Relaxed structures: PtSe2 on MoSTe

In the stack, the two sheets are strained by up to about 3% to share a cell.

The stack (Mo9Pt7S9Se14Te9), relaxed in r2SCAN+rVV10:
48
Lattice="9.9116 0 0 -4.9558 8.5837 0 0 0 23.7098" pbc="T T F"
S 0 1.907 6.982
S 3.305 1.908 6.982
S 6.608 1.908 6.982
S -1.653 4.769 6.981
S 1.652 4.768 6.981
S 4.955 4.769 6.983
S -3.304 7.631 6.981
S 0.001 7.63 6.98
S 3.304 7.63 6.982
Mo 0 0 8.468
Mo 3.305 0.001 8.465
Mo 6.61 0 8.466
Mo -1.652 2.861 8.467
Mo 1.652 2.859 8.468
Mo 4.957 2.862 8.469
Mo -3.306 5.724 8.466
Mo 0 5.721 8.463
Mo 3.303 5.722 8.468
Te -0.002 1.908 10.384
Te 3.307 1.907 10.384
Te 6.608 1.907 10.384
Te -1.655 4.773 10.375
Te 1.648 4.765 10.379
Te 4.955 4.77 10.385
Te -3.301 7.633 10.379
Te 0.003 7.627 10.372
Te 3.304 7.627 10.383
Se 8.096 0.581 14.083
Se 1.727 1.806 14.082
Se 5.264 3.032 14.082
Se -1.102 4.255 14.088
Se 2.438 5.485 14.085
Se 5.971 6.704 14.085
Se -0.402 7.939 14.091
Pt 0.309 0.17 15.38
Pt 3.849 1.398 15.383
Pt 7.389 2.622 15.382
Pt 1.019 3.848 15.382
Pt 4.559 5.075 15.384
Pt -1.814 6.301 15.384
Pt 1.726 7.528 15.383
Se 5.974 0.988 16.682
Se -0.398 2.213 16.681
Se 3.142 3.44 16.683
Se 6.682 4.666 16.683
Se 0.31 5.893 16.682
Se 3.85 7.119 16.681
Se -2.523 8.345 16.682
